Relaxed structures from a DFT study of the aqueous equilibrium [CrOF4(H2O)] + HF ⇌ [CrF5(OH)] + H2O

They can include metastable forms and fragments. Learned potentials proposed many of the starting structures.

A dissolved species (1 Cr, 4 F, 2 H and 2 O atoms, singlet), relaxed in B3LYP-D4 in a continuum of water:
9
pbc="F F F"
Cr -0.572 0.416 0.449
F 0.555 -0.231 1.63
F -1.236 -1.202 0.293
F -1.278 0.787 -1.112
F 0.529 1.76 0.217
O -1.6 1.055 1.376
O 1.001 -0.522 -0.987
H 1.863 -0.66 -0.562
H 0.738 -1.403 -1.304

A dissolved species (1 Cr, 4 F and 1 O atoms, singlet), relaxed in B3LYP-D4 in a continuum of water:
6
pbc="F F F"
Cr 0.039 -0.015 0.021
F -0.857 -1.469 -0.314
F 0.184 1.719 -0.042
F 0.407 0.012 -1.68
F -1.086 0.241 1.324
O 1.313 -0.488 0.691

A dissolved species (1 Cr, 4 F, 2 H and 2 O atoms, singlet), relaxed in B3LYP-D4 in a continuum of water:
9
pbc="F F F"
Cr 0.066 0.496 -0.674
F -0.086 -1.12 -1.346
F 0.113 1.758 0.54
F 1.718 0.091 -0.235
F -1.684 0.556 -0.598
O 0.316 1.307 -1.941
O -0.339 -0.715 1.274
H -0.524 -1.652 1.099
H 0.419 -0.721 1.882

A dissolved species with 12 outer waters (1 Cr, 4 F, 26 H and 14 O atoms, singlet), relaxed in B3LYP-D4 in a continuum of water:
45
pbc="F F F"
Cr 0.349 2.003 -3.065
F -0.959 0.977 -3.64
F 1.473 2.802 -1.979
F 1.395 0.561 -3.024
F -0.851 3.226 -2.676
O 0.847 2.559 -4.404
O -0.311 1.18 -1.146
H -0.863 0.357 -1.265
H 0.478 0.882 -0.605
O -1.465 1.474 1.552
H -1.221 1.579 0.613
H -0.609 1.574 2.029
O -1.87 -1.248 1.424
H -2.837 -1.451 1.455
H -1.774 -0.273 1.561
O 1.055 1.623 2.699
H 1.605 2.432 2.53
H 1.283 1.317 3.589
O 3.866 2.169 0.015
H 3.192 1.447 0.066
H 4.685 1.778 0.352
O 1.774 0.427 0.32
H 1.874 -0.556 0.315
H 1.532 0.686 1.24
O 1.891 -2.299 0.198
H 1.271 -2.616 0.911
H 2.731 -2.76 0.345
O 0.075 -3.015 2.058
H 0.374 -2.855 2.966
H -0.655 -2.362 1.905
O 2.567 3.728 1.882
H 3.194 4.11 2.514
H 3.124 3.242 1.223
O -4.546 -1.849 1.173
H -4.532 -1.916 0.186
H -4.783 -2.735 1.484
O -1.654 -1.136 -1.3
H -1.658 -1.28 -0.321
H -0.889 -1.652 -1.655
O -4.289 -1.842 -1.578
H -4.378 -2.711 -1.996
H -3.321 -1.639 -1.605
O 0.672 -2.229 -2.271
H 1.161 -2.309 -1.418
H 0.996 -1.398 -2.656

A dissolved species (1 Cr, 5 F, 1 H and 1 O atoms, singlet), relaxed in B3LYP-D4 in a continuum of water:
8
pbc="F F F"
Cr 0.077 0.204 0.157
F 1.318 0.096 1.371
F 1.337 0.589 -1.008
F -0.075 1.957 0.34
F -1.089 0.074 1.458
F -1.215 0.458 -1.044
O 0.026 -1.41 -0.281
H -0.378 -1.968 -0.993
